Relaxed structures: Fm-3m TiC(100) on I41/amd YSi2(001)

8 cells of TiC(100) on 5 of YSi2(001), with [010] along [2-10]; the film is strained by +2.2% and +2.2% in the plane and −0.8% along its normal. The learned potential PET-MAD placed the film on the substrate, for up to three pairs of terminations. DFT then relaxed up to 6 Å on each side of the interface, with the rest of the substrate held and the rest of the film rigid, and the same atoms of each slab alone.

The strained slab of Fm-3m TiC(100) alone (48 C and 48 Ti atoms), relaxed in r2SCAN+rVV10:
96
Lattice="3.9527 7.9054 0 -7.9054 3.9527 0 0 0 24" pbc="T T F"
C -2.02 2.44 6.649
C 0.944 3.428 6.649
C -5.973 4.416 6.649
C -3.008 5.404 6.649
C -0.044 6.393 6.649
C 2.921 7.381 6.649
C -3.997 8.369 6.649
C -1.032 9.357 6.649
Ti -0.044 1.452 6.737
Ti -3.996 3.428 6.737
Ti -1.032 4.417 6.737
Ti 1.933 5.405 6.737
Ti -4.985 6.393 6.737
Ti -2.02 7.381 6.737
Ti 0.945 8.369 6.737
Ti -3.008 10.346 6.737
C -0.044 1.452 8.784
Ti -2.02 2.44 8.803
C -3.996 3.428 8.784
Ti 0.944 3.429 8.803
Ti -5.973 4.417 8.803
C -1.032 4.416 8.784
Ti -3.008 5.405 8.803
C 1.933 5.405 8.784
C -4.984 6.393 8.784
Ti -0.044 6.393 8.803
C -2.02 7.381 8.784
Ti 2.921 7.381 8.803
Ti -3.997 8.369 8.803
C 0.945 8.369 8.784
Ti -1.032 9.358 8.803
C -3.008 10.345 8.784
Ti -0.043 1.452 10.934
C -2.02 2.44 10.921
Ti -3.996 3.428 10.934
C 0.945 3.428 10.921
C -5.973 4.416 10.921
Ti -1.032 4.417 10.934
C -3.008 5.404 10.921
Ti 1.933 5.405 10.934
Ti -4.984 6.393 10.934
C -0.044 6.392 10.921
Ti -2.02 7.381 10.934
C 2.921 7.381 10.921
C -3.996 8.369 10.921
Ti 0.945 8.369 10.934
C -1.032 9.357 10.921
Ti -3.008 10.346 10.934
C -0.042 1.45 13.076
Ti -2.021 2.441 13.069
C -3.994 3.426 13.076
Ti 0.944 3.429 13.069
Ti -5.973 4.417 13.069
C -1.03 4.415 13.076
Ti -3.009 5.406 13.069
C 1.935 5.403 13.076
C -4.983 6.391 13.076
Ti -0.044 6.394 13.069
C -2.018 7.379 13.076
Ti 2.92 7.382 13.069
Ti -3.997 8.37 13.069
C 0.946 8.367 13.076
Ti -1.033 9.358 13.069
C -3.006 10.344 13.076
Ti -0.044 1.453 15.198
C -2.02 2.439 15.21
Ti -3.996 3.429 15.198
C 0.944 3.427 15.21
C -5.973 4.415 15.21
Ti -1.032 4.417 15.198
C -3.008 5.403 15.21
Ti 1.933 5.406 15.198
Ti -4.984 6.394 15.198
C -0.044 6.391 15.21
Ti -2.02 7.382 15.198
C 2.921 7.38 15.21
C -3.997 8.368 15.21
Ti 0.945 8.37 15.198
C -1.032 9.356 15.21
Ti -3.008 10.346 15.198
Ti -2.02 2.44 17.264
Ti 0.944 3.428 17.264
Ti -5.973 4.416 17.264
Ti -3.008 5.404 17.264
Ti -0.044 6.393 17.264
Ti 2.921 7.381 17.264
Ti -3.996 8.369 17.264
Ti -1.032 9.357 17.264
C -0.043 1.452 17.357
C -3.995 3.428 17.357
C -1.031 4.416 17.357
C 1.933 5.404 17.357
C -4.984 6.392 17.357
C -2.019 7.381 17.357
C 0.945 8.369 17.357
C -3.007 10.345 17.357
